Relaxed structures from a DFT study of Ga on Cu's site at the 1/2⟨110⟩ 60° dislocation in Cu (Fm-3m)

They can include metastable forms and reference structures, such as a clean host or a free molecule. Learned potentials proposed many of the starting structures, and made any amorphous part.

The defect in the dipole's cell (Cu629Ga), relaxed in PBEsol with the first 423 atoms held:
630
Lattice="38.3183 0 -0.6299 1.134 24.7042 0.6525 0 0 7.559" pbc="T T T"
Cu 37.302 9.267 -0.253
Cu 34.447 11.239 -0.177
Cu 25.798 4.902 -0.086
Cu 21.376 4.965 -0.121
Cu 16.905 5.121 -0.135
Cu 22.924 6.986 -0.073
Cu 27.272 6.958 -0.053
Cu 31.613 7.018 -0.056
Cu 18.603 7.118 -0.092
Cu 35.933 7.139 -0.117
Cu 33.022 9.123 -0.106
Cu 36.321 1.027 0.007
Cu 33.232 2.956 -0.027
Cu 37.722 3.107 0.033
Cu 30.205 4.933 -0.049
Cu 34.618 5.036 -0.019
Cu 24.434 9.028 -0.037
Cu 28.729 9.04 -0.048
Cu 20.152 9.137 -0.045
Cu 1.882 7.311 0.271
Cu 36.044 23.65 0.636
Cu 2.519 1.179 0.718
Cu 0.779 5.183 0.729
Cu 37.773 19.651 0.664
Cu 39.147 21.733 0.676
Cu 3.948 3.23 0.837
Cu 36.519 17.538 0.844
Cu 7.054 1.239 0.867
Cu 38.01 13.446 0.908
Cu 16.083 1.089 0.986
Cu 11.574 1.232 0.953
Cu 8.514 3.272 1.002
Cu 5.376 5.264 1.049
Cu 36.582 11.314 0.997
Cu 17.604 3.058 1.067
Cu 13.071 3.241 1.051
Cu 19.151 5.034 1.129
Cu 14.624 5.216 1.125
Cu 9.965 5.306 1.124
Cu 38.073 7.225 1.056
Cu 35.164 9.186 1.094
Cu 34.068 0.947 1.237
Cu 23.59 4.921 1.154
Cu 28.002 4.907 1.194
Cu 32.408 4.977 1.225
Cu 20.756 7.04 1.176
Cu 25.098 6.959 1.198
Cu 29.444 6.98 1.209
Cu 33.777 7.071 1.185
Cu 16.478 7.215 1.163
Cu 8.213 7.37 1.197
Cu 12.332 7.409 1.169
Cu 26.582 9.021 1.222
Cu 22.288 9.067 1.22
Cu 30.876 9.075 1.191
Cu 18.027 9.23 1.212
Cu 13.807 9.441 1.219
Cu 9.595 9.493 1.25
Cu 32.311 11.181 1.15
Cu 35.471 3.026 1.258
Cu 36.843 5.107 1.274
Cu 5.38 9.435 1.33
Cu 19.519 11.247 1.256
Cu 6.79 11.538 1.327
Cu 15.279 11.455 1.26
Cu 11.032 11.574 1.276
Cu 16.753 13.47 1.3
Cu 8.23 13.638 1.325
Cu 12.496 13.624 1.302
Cu 9.696 15.72 1.333
Cu 13.987 15.659 1.337
Cu 6.839 17.767 1.347
Cu 3.883 19.775 1.335
Cu 2.234 23.81 1.326
Cu 4.005 7.338 1.35
Cu 2.533 11.462 1.442
Cu 3.964 13.57 1.393
Cu 1.111 15.571 1.445
Cu 5.401 15.675 1.358
Cu 2.503 17.683 1.365
Cu 15.524 17.684 1.382
Cu 11.186 17.778 1.36
Cu 8.288 19.837 1.367
Cu 12.703 19.811 1.406
Cu 5.296 21.849 1.355
Cu 9.753 21.882 1.421
Cu 6.732 23.905 1.412
Cu 1.119 9.351 1.524
Cu 14.21 21.822 1.469
Cu 15.713 23.815 1.548
Cu 11.227 23.913 1.505
Cu 0.26 1.11 1.93
Cu 36.899 21.653 1.904
Cu 38.3 23.733 1.927
Cu 1.669 3.186 1.986
Cu 38.663 17.619 2.031
Cu 4.785 1.219 2.052
Cu 9.318 1.248 2.18
Cu 13.827 1.177 2.232
Cu 6.231 3.251 2.2
Cu 3.078 5.236 2.17
Cu 38.716 11.397 2.162
Cu 37.29 15.494 2.156
Cu 15.343 3.156 2.32
Cu 10.794 3.279 2.294
Cu 37.302 9.267 2.267
Cu 34.447 11.239 2.343
Cu 35.876 13.363 2.262
Cu 25.798 4.902 2.434
Cu 21.376 4.965 2.399
Cu 16.905 5.121 2.384
Cu 7.662 5.286 2.365
Cu 12.299 5.29 2.387
Cu 22.924 6.986 2.447
Cu 18.603 7.118 2.427
Cu 35.933 7.139 2.403
Cu 14.389 7.326 2.424
Cu 10.282 7.41 2.438
Cu 33.022 9.123 2.414
Cu 36.321 1.027 2.526
Cu 33.232 2.956 2.492
Cu 30.205 4.933 2.47
Cu 34.618 5.036 2.501
Cu 27.272 6.958 2.466
Cu 31.613 7.018 2.463
Cu 6.117 7.343 2.503
Cu 24.434 9.028 2.483
Cu 28.729 9.04 2.472
Cu 20.152 9.137 2.475
Cu 15.915 9.339 2.473
Cu 7.49 9.461 2.54
Cu 11.7 9.499 2.49
Cu 17.398 11.351 2.517
Cu 13.156 11.537 2.525
Cu 37.722 3.107 2.552
Cu 4.665 11.505 2.634
Cu 8.911 11.566 2.556
Cu 6.098 13.609 2.611
Cu 10.362 13.648 2.569
Cu 14.627 13.561 2.56
Cu 16.121 15.583 2.602
Cu 7.548 15.706 2.6
Cu 11.843 15.705 2.593
Cu 4.669 17.732 2.61
Cu 13.359 17.744 2.632
Cu 9.011 17.784 2.611
Cu 1.675 19.72 2.579
Cu 6.086 19.815 2.609
Cu 10.493 19.836 2.647
Cu 3.066 21.799 2.589
Cu 7.524 21.876 2.647
Cu 4.482 23.87 2.623
Cu 3.256 9.406 2.669
Cu 1.828 13.517 2.715
Cu 3.254 15.63 2.651
Cu 14.919 19.76 2.68
Cu 16.449 21.751 2.742
Cu 11.98 21.866 2.709
Cu 8.982 23.918 2.724
Cu 1.882 7.311 2.79
Cu 13.468 23.881 2.791
Cu 2.519 1.179 3.238
Cu 0.779 5.183 3.249
Cu 37.773 19.651 3.183
Cu 39.147 21.733 3.195
Cu 36.044 23.65 3.156
Cu 7.054 1.239 3.387
Cu 3.948 3.23 3.357
Cu 38.01 13.446 3.427
Cu 36.519 17.538 3.364
Cu 16.083 1.089 3.505
Cu 11.574 1.232 3.472
Cu 8.514 3.272 3.521
Cu 36.582 11.314 3.517
Cu 17.604 3.058 3.587
Cu 13.071 3.241 3.571
Cu 19.151 5.034 3.649
Cu 14.624 5.216 3.644
Cu 5.376 5.264 3.569
Cu 9.965 5.306 3.644
Cu 38.073 7.225 3.576
Cu 35.164 9.186 3.614
Cu 23.59 4.921 3.674
Cu 28.002 4.907 3.713
Cu 32.408 4.977 3.744
Cu 20.756 7.04 3.696
Cu 25.098 6.959 3.718
Cu 29.444 6.98 3.729
Cu 33.777 7.071 3.705
Cu 16.478 7.215 3.683
Cu 8.213 7.37 3.717
Cu 12.332 7.409 3.689
Cu 26.582 9.021 3.741
Cu 22.288 9.067 3.739
Cu 30.876 9.075 3.711
Cu 18.027 9.23 3.732
Cu 13.807 9.441 3.739
Cu 32.311 11.181 3.669
Cu 34.068 0.947 3.757
Cu 35.471 3.026 3.777
Cu 36.843 5.107 3.793
Cu 5.38 9.435 3.849
Cu 9.595 9.493 3.769
Cu 19.519 11.247 3.776
Cu 6.79 11.538 3.847
Cu 15.279 11.455 3.779
Cu 11.032 11.574 3.796
Cu 16.753 13.47 3.819
Cu 8.23 13.638 3.844
Cu 12.496 13.624 3.822
Cu 2.234 23.81 3.846
Cu 4.005 7.338 3.87
Cu 3.964 13.57 3.913
Cu 5.401 15.675 3.878
Cu 9.696 15.72 3.853
Cu 13.987 15.659 3.857
Cu 2.503 17.683 3.885
Cu 15.524 17.684 3.902
Cu 6.839 17.767 3.866
Cu 11.186 17.778 3.88
Cu 3.883 19.775 3.854
Cu 8.288 19.837 3.887
Cu 12.703 19.811 3.925
Cu 5.296 21.849 3.875
Cu 9.753 21.882 3.941
Cu 6.732 23.905 3.932
Cu 1.119 9.351 4.043
Cu 2.533 11.462 3.961
Cu 1.111 15.571 3.965
Cu 14.21 21.822 3.989
Cu 11.227 23.913 4.024
Cu 15.713 23.815 4.068
Cu 0.26 1.11 4.449
Cu 36.899 21.653 4.424
Cu 38.3 23.733 4.447
Cu 1.669 3.186 4.505
Cu 38.663 17.619 4.55
Cu 4.785 1.219 4.571
Cu 9.318 1.248 4.7
Cu 6.231 3.251 4.719
Cu 3.078 5.236 4.69
Cu 38.716 11.397 4.681
Cu 37.29 15.494 4.676
Cu 13.827 1.177 4.751
Cu 15.343 3.156 4.84
Cu 10.794 3.279 4.814
Cu 37.302 9.267 4.786
Cu 35.876 13.363 4.781
Cu 21.376 4.965 4.919
Cu 16.905 5.121 4.904
Cu 7.662 5.286 4.885
Cu 12.299 5.29 4.907
Cu 18.603 7.118 4.947
Cu 35.933 7.139 4.922
Cu 14.389 7.326 4.943
Cu 33.022 9.123 4.934
Cu 34.447 11.239 4.862
Cu 36.321 1.027 5.046
Cu 33.232 2.956 5.012
Cu 25.798 4.902 4.953
Cu 30.205 4.933 4.99
Cu 34.618 5.036 5.02
Cu 22.924 6.986 4.966
Cu 27.272 6.958 4.986
Cu 31.613 7.018 4.983
Cu 6.117 7.343 5.022
Cu 10.282 7.41 4.958
Cu 24.434 9.028 5.003
Cu 28.729 9.04 4.992
Cu 20.152 9.137 4.994
Cu 15.915 9.339 4.992
Cu 11.7 9.499 5.01
Cu 17.398 11.351 5.037
Cu 13.156 11.537 5.045
Cu 37.722 3.107 5.072
Cu 7.49 9.461 5.06
Cu 8.911 11.566 5.076
Cu 6.098 13.609 5.131
Cu 10.362 13.648 5.089
Cu 14.627 13.561 5.08
Cu 16.121 15.583 5.122
Cu 7.548 15.706 5.12
Cu 11.843 15.705 5.113
Cu 4.669 17.732 5.129
Cu 9.011 17.784 5.13
Cu 1.675 19.72 5.099
Cu 6.086 19.815 5.129
Cu 3.066 21.799 5.109
Cu 4.482 23.87 5.142
Cu 3.256 9.406 5.188
Cu 4.665 11.505 5.153
Cu 1.828 13.517 5.234
Cu 3.254 15.63 5.17
Cu 13.359 17.744 5.151
Cu 10.493 19.836 5.167
Cu 14.919 19.76 5.199
Cu 7.524 21.876 5.167
Cu 11.98 21.866 5.229
Cu 8.982 23.918 5.244
Cu 1.882 7.311 5.31
Cu 16.449 21.751 5.262
Cu 13.468 23.881 5.311
Cu 37.773 19.651 5.703
Cu 39.147 21.733 5.715
Cu 36.044 23.65 5.675
Cu 2.519 1.179 5.758
Cu 0.779 5.183 5.768
Cu 7.054 1.239 5.907
Cu 3.948 3.23 5.877
Cu 38.01 13.446 5.947
Cu 36.519 17.538 5.883
Cu 16.083 1.089 6.025
Cu 11.574 1.232 5.992
Cu 8.514 3.272 6.041
Cu 36.582 11.314 6.036
Cu 17.604 3.058 6.107
Cu 13.071 3.241 6.09
Cu 5.376 5.264 6.088
Cu 38.073 7.225 6.096
Cu 35.164 9.186 6.133
Cu 23.59 4.921 6.194
Cu 28.002 4.907 6.233
Cu 19.151 5.034 6.168
Cu 14.624 5.216 6.164
Cu 9.965 5.306 6.164
Cu 20.756 7.04 6.215
Cu 25.098 6.959 6.237
Cu 29.444 6.98 6.249
Cu 33.777 7.071 6.224
Cu 16.478 7.215 6.202
Cu 8.213 7.37 6.236
Cu 12.332 7.409 6.209
Cu 30.876 9.075 6.231
Cu 32.311 11.181 6.189
Cu 34.068 0.947 6.277
Cu 35.471 3.026 6.297
Cu 32.408 4.977 6.264
Cu 36.843 5.107 6.313
Cu 26.582 9.021 6.261
Cu 22.288 9.067 6.259
Cu 18.027 9.23 6.251
Cu 13.807 9.441 6.258
Cu 9.595 9.493 6.289
Cu 19.519 11.247 6.296
Cu 15.279 11.455 6.299
Cu 11.032 11.574 6.316
Cu 16.753 13.47 6.339
Cu 12.496 13.624 6.342
Cu 4.005 7.338 6.389
Cu 5.38 9.435 6.369
Cu 6.79 11.538 6.367
Cu 3.964 13.57 6.433
Cu 8.23 13.638 6.364
Cu 5.401 15.675 6.397
Cu 9.696 15.72 6.373
Cu 13.987 15.659 6.377
Cu 2.503 17.683 6.404
Cu 15.524 17.684 6.422
Cu 6.839 17.767 6.386
Cu 11.186 17.778 6.4
Cu 3.883 19.775 6.374
Cu 8.288 19.837 6.406
Cu 12.703 19.811 6.445
Cu 5.296 21.849 6.395
Cu 2.234 23.81 6.365
Cu 2.533 11.462 6.481
Cu 1.111 15.571 6.484
Cu 14.21 21.822 6.509
Cu 9.753 21.882 6.461
Cu 6.732 23.905 6.452
Cu 11.227 23.913 6.544
Cu 1.119 9.351 6.563
Cu 15.713 23.815 6.588
Cu 36.899 21.653 6.944
Cu 0.26 1.11 6.969
Cu 1.669 3.186 7.025
Cu 38.3 23.733 6.966
Cu 4.785 1.219 7.091
Cu 38.663 17.619 7.07
Cu 9.318 1.248 7.22
Cu 6.231 3.251 7.239
Cu 3.078 5.236 7.209
Cu 38.716 11.397 7.201
Cu 37.29 15.494 7.196
Cu 13.827 1.177 7.271
Cu 10.794 3.279 7.334
Cu 35.876 13.363 7.301
Cu 15.343 3.156 7.359
Cu 7.662 5.286 7.405
Cu 12.299 5.29 7.426
Cu 6.117 7.343 7.542
Cu 14.389 7.326 7.463
Cu 10.282 7.41 7.478
Cu 15.915 9.339 7.512
Cu 11.7 9.499 7.53
Cu 7.49 9.461 7.58
Cu 17.398 11.351 7.556
Cu 13.156 11.537 7.565
Cu 8.911 11.566 7.595
Cu 10.362 13.648 7.61
Cu 14.627 13.561 7.599
Cu 16.121 15.583 7.641
Cu 7.548 15.706 7.64
Cu 11.843 15.705 7.633
Cu 4.669 17.732 7.649
Cu 1.675 19.72 7.619
Cu 6.086 19.815 7.648
Cu 3.066 21.799 7.628
Cu 3.256 9.406 7.708
Cu 4.665 11.505 7.673
Cu 6.098 13.609 7.651
Cu 3.254 15.63 7.69
Cu 13.359 17.744 7.671
Cu 9.011 17.784 7.651
Cu 10.493 19.836 7.686
Cu 14.919 19.76 7.72
Cu 7.524 21.876 7.688
Cu 11.98 21.866 7.75
Cu 4.482 23.87 7.662
Cu 1.828 13.517 7.754
Cu 16.449 21.751 7.781
Cu 8.982 23.918 7.763
Cu 13.468 23.881 7.83
Cu 18.337 0.993 -0.262
Cu 27.319 0.823 -0.156
Cu 22.83 0.852 -0.23
Cu 19.851 2.971 -0.183
Cu 31.82 0.884 -0.057
Cu 24.316 2.87 -0.146
Cu 28.772 2.869 -0.084
Cu 30.177 11.138 -0.064
Cu 31.609 13.242 -0.093
Cu 25.912 11.088 -0.016
Cu 21.645 11.16 -0.004
Cu 23.115 13.187 0.03
Cu 27.362 13.173 -0.006
Cu 28.78 15.281 0.004
Cu 30.159 17.395 0.029
Cu 24.568 15.229 0.062
Cu 20.354 15.377 0.082
Cu 25.974 17.319 0.116
Cu 21.87 17.393 0.132
Cu 23.975 19.436 0.177
Cu 28.682 19.458 0.21
Cu 25.496 21.467 0.278
Cu 22.471 23.551 0.329
Cu 33.243 19.514 0.435
Cu 30.087 21.498 0.381
Cu 26.984 23.493 0.387
Cu 31.525 23.531 0.525
Cu 34.64 21.572 0.59
Cu 20.587 0.91 1.011
Cu 35.156 15.407 1.002
Cu 25.072 0.824 1.06
Cu 22.087 2.907 1.091
Cu 26.544 2.857 1.143
Cu 33.742 13.292 1.094
Cu 29.57 0.842 1.156
Cu 31.001 2.902 1.207
Cu 28.044 11.105 1.226
Cu 29.482 13.207 1.218
Cu 30.894 15.308 1.208
Cu 32.27 17.401 1.163
Cu 23.778 11.105 1.253
Cu 25.241 13.159 1.276
Cu 20.992 13.262 1.296
Cu 26.676 15.245 1.299
Cu 22.46 15.278 1.336
Cu 18.243 15.486 1.345
Cu 28.056 17.37 1.349
Cu 23.921 17.315 1.387
Cu 19.788 17.5 1.393
Cu 26.351 19.435 1.446
Cu 21.675 19.506 1.434
Cu 17.144 19.687 1.429
Cu 30.947 19.481 1.533
Cu 23.224 21.489 1.511
Cu 18.695 21.661 1.492
Cu 27.798 21.474 1.574
Cu 24.723 23.506 1.611
Cu 20.217 23.632 1.574
Cu 29.252 23.505 1.707
Cu 32.366 21.518 1.75
Cu 35.53 19.576 1.855
Cu 33.787 23.577 1.852
Cu 34.393 17.446 2.239
Cu 22.83 0.852 2.29
Cu 18.338 0.994 2.257
Cu 19.851 2.972 2.336
Cu 27.318 0.822 2.364
Cu 24.317 2.869 2.373
Cu 28.772 2.868 2.436
Cu 31.609 13.243 2.427
Cu 33.021 15.343 2.38
Cu 31.819 0.883 2.463
Cu 25.912 11.089 2.504
Cu 30.177 11.138 2.455
Cu 21.645 11.161 2.516
Cu 23.115 13.188 2.549
Cu 27.362 13.175 2.513
Cu 28.782 15.281 2.524
Cu 30.157 17.398 2.548
Cu 18.872 13.364 2.559
Cu 24.57 15.231 2.581
Cu 20.353 15.376 2.602
Cu 25.976 17.327 2.632
Cu 21.867 17.391 2.651
Cu 17.671 17.601 2.65
Cu 24.015 19.44 2.689
Cu 28.66 19.457 2.719
Cu 19.392 19.598 2.692
Cu 25.505 21.463 2.787
Cu 20.955 21.566 2.758
Cu 22.47 23.552 2.848
Cu 17.963 23.727 2.822
Cu 30.083 21.493 2.9
Cu 26.982 23.494 2.908
Cu 33.246 19.515 2.955
Cu 31.522 23.529 3.045
Cu 34.64 21.573 3.11
Cu 20.587 0.909 3.531
Cu 35.156 15.408 3.522
Cu 25.072 0.825 3.581
Cu 22.087 2.907 3.611
Cu 33.742 13.292 3.613
Cu 29.569 0.842 3.676
Cu 26.544 2.858 3.662
Cu 31.001 2.902 3.727
Cu 28.045 11.105 3.745
Cu 29.483 13.206 3.739
Cu 30.894 15.309 3.728
Cu 32.27 17.401 3.682
Cu 23.778 11.105 3.773
Cu 25.241 13.16 3.796
Cu 20.992 13.262 3.815
Cu 26.676 15.246 3.818
Cu 22.46 15.279 3.854
Cu 18.243 15.486 3.864
Cu 23.921 17.316 3.9
Cu 28.056 17.373 3.864
Cu 19.788 17.5 3.914
Cu 26.351 19.435 3.941
Cu 21.675 19.506 3.949
Cu 17.145 19.687 3.949
Cu 23.225 21.491 4.027
Cu 18.695 21.661 4.011
Cu 30.95 19.481 4.05
Cu 27.801 21.476 4.083
Cu 24.724 23.506 4.129
Cu 20.217 23.632 4.094
Cu 29.252 23.506 4.226
Cu 32.368 21.519 4.27
Cu 35.53 19.576 4.376
Cu 33.787 23.578 4.371
Cu 22.83 0.852 4.81
Cu 18.338 0.993 4.777
Cu 34.393 17.446 4.759
Cu 27.318 0.824 4.883
Cu 24.316 2.87 4.893
Cu 19.851 2.971 4.856
Cu 31.609 13.243 4.947
Cu 33.02 15.343 4.899
Cu 31.82 0.884 4.982
Cu 28.772 2.869 4.956
Cu 25.912 11.089 5.023
Cu 30.177 11.138 4.975
Cu 21.645 11.16 5.035
Cu 27.362 13.174 5.033
Cu 28.78 15.282 5.042
Cu 23.115 13.188 5.069
Cu 18.872 13.365 5.078
Cu 24.568 15.23 5.101
Cu 20.354 15.377 5.121
Cu 25.975 17.319 5.144
Cu 30.159 17.395 5.067
Cu 21.87 17.393 5.17
Cu 17.671 17.601 5.17
Cu 23.977 19.437 5.202
Cu 28.682 19.459 5.231
Cu 19.392 19.597 5.212
Cu 25.497 21.467 5.299
Cu 20.954 21.565 5.277
Cu 17.963 23.727 5.342
Cu 30.089 21.498 5.418
Cu 26.984 23.495 5.428
Cu 22.471 23.551 5.368
Cu 33.244 19.515 5.475
Cu 34.641 21.573 5.629
Cu 31.526 23.531 5.565
Cu 35.156 15.407 6.042
Cu 25.073 0.827 6.1
Cu 20.587 0.909 6.05
Cu 22.087 2.907 6.13
Cu 33.742 13.292 6.133
Cu 29.57 0.844 6.196
Cu 26.544 2.858 6.182
Cu 31.001 2.902 6.246
Cu 30.893 15.308 6.247
Cu 32.271 17.401 6.202
Cu 23.778 11.105 6.292
Cu 28.044 11.105 6.265
Cu 25.24 13.158 6.316
Cu 29.482 13.207 6.258
Cu 20.991 13.261 6.335
Cu 26.674 15.242 6.338
Cu 22.458 15.275 6.374
Cu 18.243 15.486 6.384
Cu 23.917 17.307 6.423
Cu 28.063 17.363 6.384
Cu 19.788 17.5 6.433
Ga 26.347 19.439 6.476
Cu 21.671 19.505 6.471
Cu 17.145 19.687 6.468
Cu 23.219 21.491 6.549
Cu 18.696 21.661 6.531
Cu 30.946 19.482 6.571
Cu 27.813 21.481 6.609
Cu 24.725 23.505 6.649
Cu 20.218 23.631 6.613
Cu 29.256 23.51 6.745
Cu 32.368 21.519 6.79
Cu 35.53 19.576 6.895
Cu 33.788 23.578 6.891
Cu 34.393 17.446 7.279
Cu 33.02 15.343 7.419
Cu 18.872 13.365 7.598
Cu 17.671 17.601 7.69
Cu 19.392 19.597 7.732
Cu 20.953 21.565 7.799
Cu 17.963 23.727 7.861
